Relaxed structures from a DFT study of the reaction MoF6 → MoF5* + F* (dissociative adsorption) on bare TiN(100)

They can include metastable forms and reference structures, such as a clean host or a free molecule. Learned potentials proposed many of the starting structures, and made any amorphous part.

A slab (F6MoN52Ti52), relaxed in r2SCAN+rVV10 with the first 52 atoms held:
111
Lattice="10.77 0 0 0 10.77 0 0 0 22.5" pbc="T T F"
N 0 0 6
Ti 2.071 0.414 6
N 4.142 0.828 6
Ti 6.213 1.243 6
N 8.285 1.657 6
Ti 10.356 2.071 6
N 1.657 2.485 6
Ti 3.728 2.9 6
N 5.799 3.314 6
Ti 7.87 3.728 6
N 9.941 4.142 6
Ti 1.243 4.557 6
N 3.314 4.971 6
Ti 5.385 5.385 6
N 7.456 5.799 6
Ti 9.527 6.213 6
N 0.828 6.628 6
Ti 2.9 7.042 6
N 4.971 7.456 6
Ti 7.042 7.87 6
N 9.113 8.285 6
Ti 0.414 8.699 6
N 2.485 9.113 6
Ti 4.557 9.527 6
N 6.628 9.941 6
Ti 8.699 10.356 6
Ti 0 0 8.112
N 2.071 0.414 8.112
Ti 4.142 0.828 8.112
N 6.213 1.243 8.112
Ti 8.285 1.657 8.112
N 10.356 2.071 8.112
Ti 1.657 2.485 8.112
N 3.728 2.9 8.112
Ti 5.799 3.314 8.112
N 7.87 3.728 8.112
Ti 9.941 4.142 8.112
N 1.243 4.557 8.112
Ti 3.314 4.971 8.112
N 5.385 5.385 8.112
Ti 7.456 5.799 8.112
N 9.527 6.213 8.112
Ti 0.828 6.628 8.112
N 2.9 7.042 8.112
Ti 4.971 7.456 8.112
N 7.042 7.87 8.112
Ti 9.113 8.285 8.112
N 0.414 8.699 8.112
Ti 2.485 9.113 8.112
N 4.557 9.527 8.112
Ti 6.628 9.941 8.112
N 8.699 10.356 8.112
N 0 0.001 10.236
Ti 2.066 0.422 10.224
N 4.148 0.83 10.248
Ti 6.242 1.257 10.213
Ti 10.322 2.066 10.216
N 1.654 2.488 10.242
Ti 3.748 2.925 10.218
Ti 7.851 3.715 10.229
N 9.937 4.142 10.245
Ti 1.253 4.56 10.219
Ti 9.498 6.206 10.223
N 0.828 6.628 10.246
Ti 2.929 7.029 10.215
Ti 7.027 7.852 10.213
N 9.11 8.289 10.245
Ti 0.422 8.699 10.227
N 2.488 9.111 10.24
Ti 4.561 9.507 10.226
N 6.629 9.94 10.243
Ti 8.695 10.378 10.222
N 8.285 1.658 10.267
N 5.799 3.31 10.261
N 3.312 4.971 10.257
Ti 5.397 5.402 10.331
N 7.46 5.796 10.261
N 4.973 7.459 10.26
Ti 0.003 0.003 12.234
Ti 4.115 0.827 12.231
Ti 1.659 2.48 12.228
Ti 9.938 4.142 12.232
Ti 0.823 6.635 12.233
Ti 9.133 8.282 12.228
Ti 2.484 9.122 12.233
Ti 6.626 9.958 12.23
N 6.208 1.234 12.342
N 10.366 2.075 12.344
N 3.714 2.882 12.337
N 7.89 3.721 12.314
N 5.374 5.352 12.283
N 9.548 6.221 12.349
N 2.879 7.06 12.323
N 7.062 7.9 12.312
N 4.552 9.558 12.344
N 8.705 10.346 12.338
N 2.072 0.417 12.385
Ti 5.822 3.243 12.382
N 1.234 4.558 12.356
Ti 3.274 4.973 12.39
Ti 7.436 5.826 12.439
N 0.415 8.698 12.383
Ti 4.988 7.441 12.456
Ti 8.314 1.645 12.57
Mo 5.435 5.554 14.328
F 8.331 1.622 14.355
F 5.78 3.519 14.357
F 3.43 5.069 14.383
F 7.453 5.893 14.438
F 5.016 7.556 14.454
F 5.409 5.547 16.217

A slab (F6MoN52Ti52, net moment 1.5 μB), relaxed in r2SCAN+rVV10 with the first 52 atoms held:
111
Lattice="10.77 0 0 0 10.77 0 0 0 22.5" pbc="T T F"
N 0 0 6
Ti 2.071 0.414 6
N 4.142 0.828 6
Ti 6.213 1.243 6
N 8.285 1.657 6
Ti 10.356 2.071 6
N 1.657 2.485 6
Ti 3.728 2.9 6
N 5.799 3.314 6
Ti 7.87 3.728 6
N 9.941 4.142 6
Ti 1.243 4.557 6
N 3.314 4.971 6
Ti 5.385 5.385 6
N 7.456 5.799 6
Ti 9.527 6.213 6
N 0.828 6.628 6
Ti 2.9 7.042 6
N 4.971 7.456 6
Ti 7.042 7.87 6
N 9.113 8.285 6
Ti 0.414 8.699 6
N 2.485 9.113 6
Ti 4.557 9.527 6
N 6.628 9.941 6
Ti 8.699 10.356 6
Ti 0 0 8.112
N 2.071 0.414 8.112
Ti 4.142 0.828 8.112
N 6.213 1.243 8.112
Ti 8.285 1.657 8.112
N 10.356 2.071 8.112
Ti 1.657 2.485 8.112
N 3.728 2.9 8.112
Ti 5.799 3.314 8.112
N 7.87 3.728 8.112
Ti 9.941 4.142 8.112
N 1.243 4.557 8.112
Ti 3.314 4.971 8.112
N 5.385 5.385 8.112
Ti 7.456 5.799 8.112
N 9.527 6.213 8.112
Ti 0.828 6.628 8.112
N 2.9 7.042 8.112
Ti 4.971 7.456 8.112
N 7.042 7.87 8.112
Ti 9.113 8.285 8.112
N 0.414 8.699 8.112
Ti 2.485 9.113 8.112
N 4.557 9.527 8.112
Ti 6.628 9.941 8.112
N 8.699 10.356 8.112
N -0.001 0 10.234
Ti 2.066 0.42 10.223
N 4.148 0.831 10.243
Ti 6.24 1.264 10.218
Ti 10.32 2.063 10.213
N 1.654 2.486 10.241
Ti 3.749 2.923 10.219
Ti 7.85 3.713 10.228
N 9.94 4.141 10.242
Ti 1.261 4.558 10.222
Ti 9.505 6.205 10.221
N 0.829 6.626 10.24
Ti 2.925 7.029 10.222
Ti 7.03 7.852 10.222
N 9.109 8.288 10.241
Ti 0.417 8.699 10.224
N 2.486 9.111 10.238
Ti 4.559 9.512 10.223
N 6.628 9.942 10.241
Ti 8.696 10.379 10.216
N 8.283 1.658 10.266
N 5.798 3.314 10.261
N 3.315 4.972 10.259
Ti 5.388 5.388 10.335
N 7.458 5.793 10.264
N 4.973 7.458 10.26
Ti -0.001 0.001 12.231
Ti 4.124 0.814 12.228
Ti 1.663 2.476 12.228
Ti 9.95 4.133 12.23
Ti 0.816 6.634 12.23
Ti 9.123 8.285 12.228
Ti 2.471 9.118 12.232
Ti 6.639 9.958 12.23
N 6.213 1.225 12.341
N 10.367 2.07 12.338
N 3.713 2.879 12.329
N 7.888 3.718 12.315
N 2.88 7.056 12.331
N 7.057 7.89 12.333
N 8.706 10.346 12.336
N 2.067 0.416 12.381
Ti 5.812 3.243 12.374
N 1.226 4.55 12.361
Ti 3.246 4.963 12.373
N 5.384 5.385 12.359
Ti 7.52 5.821 12.38
N 9.544 6.219 12.363
Ti 4.962 7.526 12.376
N 0.413 8.703 12.38
N 4.551 9.545 12.361
Ti 8.302 1.654 12.566
F 8.338 1.623 14.352
F 5.761 3.381 14.382
F 3.367 4.991 14.39
F 7.404 5.789 14.391
F 4.98 7.414 14.393
Mo 5.384 5.395 14.472
F 5.384 5.409 16.357

A slab (F6MoN52Ti52), relaxed in r2SCAN+rVV10 with the first 52 atoms held:
111
Lattice="10.77 0 0 0 10.77 0 0 0 22.5" pbc="T T F"
N 0 0 6
Ti 2.071 0.414 6
N 4.142 0.828 6
Ti 6.214 1.243 6
N 8.285 1.657 6
Ti 10.356 2.071 6
N 1.657 2.485 6
Ti 3.728 2.9 6
N 5.799 3.314 6
Ti 7.87 3.728 6
N 9.942 4.142 6
Ti 1.243 4.557 6
N 3.314 4.971 6
Ti 5.385 5.385 6
N 7.456 5.799 6
Ti 9.527 6.214 6
N 0.828 6.628 6
Ti 2.9 7.042 6
N 4.971 7.456 6
Ti 7.042 7.87 6
N 9.113 8.285 6
Ti 0.414 8.699 6
N 2.485 9.113 6
Ti 4.557 9.527 6
N 6.628 9.942 6
Ti 8.699 10.356 6
Ti 0 0 8.112
N 2.071 0.414 8.112
Ti 4.142 0.828 8.112
N 6.214 1.243 8.112
Ti 8.285 1.657 8.112
N 10.356 2.071 8.112
Ti 1.657 2.485 8.112
N 3.728 2.9 8.112
Ti 5.799 3.314 8.112
N 7.87 3.728 8.112
Ti 9.942 4.142 8.112
N 1.243 4.557 8.112
Ti 3.314 4.971 8.112
N 5.385 5.385 8.112
Ti 7.456 5.799 8.112
N 9.527 6.214 8.112
Ti 0.828 6.628 8.112
N 2.9 7.042 8.112
Ti 4.971 7.456 8.112
N 7.042 7.87 8.112
Ti 9.113 8.285 8.112
N 0.414 8.699 8.112
Ti 2.485 9.113 8.112
N 4.557 9.527 8.112
Ti 6.628 9.942 8.112
N 8.699 10.356 8.112
N -0.001 0.001 10.236
Ti 2.066 0.423 10.225
N 4.148 0.83 10.248
Ti 6.241 1.256 10.212
Ti 10.322 2.066 10.216
N 1.654 2.489 10.243
Ti 3.749 2.926 10.217
Ti 7.851 3.715 10.228
N 9.938 4.142 10.246
Ti 1.256 4.561 10.221
Ti 9.501 6.206 10.222
N 0.829 6.628 10.246
Ti 2.929 7.029 10.213
Ti 7.026 7.852 10.214
N 9.11 8.289 10.245
Ti 0.422 8.699 10.228
N 2.487 9.111 10.24
Ti 4.56 9.507 10.225
N 6.629 9.939 10.243
Ti 8.695 10.378 10.221
N 8.285 1.658 10.267
N 5.8 3.31 10.261
N 3.312 4.972 10.257
Ti 5.393 5.402 10.33
N 7.46 5.796 10.261
N 4.973 7.459 10.261
Ti 0.003 0.003 12.233
Ti 4.115 0.825 12.231
Ti 1.659 2.483 12.228
Ti 9.935 4.139 12.232
Ti 0.823 6.631 12.232
Ti 9.135 8.285 12.228
Ti 2.482 9.124 12.233
Ti 6.625 9.956 12.229
N 6.208 1.233 12.342
N 10.367 2.076 12.344
N 3.714 2.882 12.335
N 7.889 3.721 12.315
N 5.381 5.35 12.282
N 2.878 7.061 12.321
N 7.06 7.898 12.314
N 4.551 9.559 12.343
N 8.705 10.345 12.338
N 2.073 0.417 12.385
Ti 5.824 3.236 12.38
N 1.233 4.558 12.353
Ti 3.289 4.98 12.397
Ti 7.442 5.83 12.427
N 9.545 6.22 12.35
N 0.415 8.698 12.383
Ti 4.982 7.439 12.46
Ti 8.315 1.643 12.569
Mo 5.398 5.56 14.329
F 8.33 1.621 14.355
F 5.761 3.527 14.352
F 3.399 5.071 14.394
F 7.42 5.888 14.427
F 4.985 7.563 14.457
F 5.381 5.564 16.217

A slab (F6MoN52Ti52, net moment 1.5 μB), relaxed in r2SCAN+rVV10 with the first 52 atoms held:
111
Lattice="10.77 0 0 0 10.77 0 0 0 22.5" pbc="T T F"
N 0 0 6
Ti 2.071 0.414 6
N 4.142 0.828 6
Ti 6.214 1.243 6
N 8.285 1.657 6
Ti 10.356 2.071 6
N 1.657 2.485 6
Ti 3.728 2.9 6
N 5.799 3.314 6
Ti 7.87 3.728 6
N 9.942 4.142 6
Ti 1.243 4.557 6
N 3.314 4.971 6
Ti 5.385 5.385 6
N 7.456 5.799 6
Ti 9.527 6.214 6
N 0.828 6.628 6
Ti 2.9 7.042 6
N 4.971 7.456 6
Ti 7.042 7.87 6
N 9.113 8.285 6
Ti 0.414 8.699 6
N 2.485 9.113 6
Ti 4.557 9.527 6
N 6.628 9.942 6
Ti 8.699 10.356 6
Ti 0 0 8.112
N 2.071 0.414 8.112
Ti 4.142 0.828 8.112
N 6.214 1.243 8.112
Ti 8.285 1.657 8.112
N 10.356 2.071 8.112
Ti 1.657 2.485 8.112
N 3.728 2.9 8.112
Ti 5.799 3.314 8.112
N 7.87 3.728 8.112
Ti 9.942 4.142 8.112
N 1.243 4.557 8.112
Ti 3.314 4.971 8.112
N 5.385 5.385 8.112
Ti 7.456 5.799 8.112
N 9.527 6.214 8.112
Ti 0.828 6.628 8.112
N 2.9 7.042 8.112
Ti 4.971 7.456 8.112
N 7.042 7.87 8.112
Ti 9.113 8.285 8.112
N 0.414 8.699 8.112
Ti 2.485 9.113 8.112
N 4.557 9.527 8.112
Ti 6.628 9.942 8.112
N 8.699 10.356 8.112
N 0 0 10.234
Ti 2.066 0.42 10.223
N 4.148 0.831 10.244
Ti 6.24 1.264 10.218
Ti 10.321 2.063 10.213
N 1.655 2.486 10.242
Ti 3.749 2.923 10.219
Ti 7.85 3.714 10.228
N 9.94 4.141 10.241
Ti 1.261 4.558 10.222
Ti 9.505 6.205 10.221
N 0.829 6.626 10.24
Ti 2.925 7.029 10.222
Ti 7.03 7.851 10.222
N 9.109 8.288 10.241
Ti 0.417 8.699 10.224
N 2.486 9.111 10.238
Ti 4.559 9.512 10.222
N 6.628 9.942 10.241
Ti 8.696 10.379 10.216
N 8.283 1.659 10.266
N 5.798 3.314 10.261
N 3.315 4.972 10.259
Ti 5.389 5.388 10.335
N 7.458 5.793 10.264
N 4.973 7.458 10.26
Ti -0.001 0.001 12.231
Ti 4.124 0.814 12.228
Ti 1.663 2.475 12.228
Ti 9.951 4.133 12.23
Ti 0.816 6.635 12.23
Ti 9.124 8.285 12.228
Ti 2.471 9.118 12.232
Ti 6.639 9.958 12.23
N 6.213 1.225 12.34
N 10.368 2.07 12.337
N 3.713 2.879 12.329
N 7.888 3.718 12.315
N 2.88 7.056 12.331
N 7.057 7.89 12.332
N 8.706 10.346 12.336
N 2.067 0.416 12.381
Ti 5.813 3.245 12.374
N 1.226 4.55 12.36
Ti 3.246 4.961 12.374
N 5.385 5.385 12.358
Ti 7.519 5.821 12.38
N 9.544 6.219 12.364
Ti 4.961 7.526 12.377
N 0.413 8.703 12.38
N 4.551 9.545 12.361
Ti 8.302 1.654 12.565
F 8.338 1.622 14.351
F 5.759 3.376 14.383
F 3.357 4.988 14.391
F 7.394 5.789 14.392
F 4.983 7.41 14.394
Mo 5.375 5.388 14.471
F 5.353 5.388 16.356
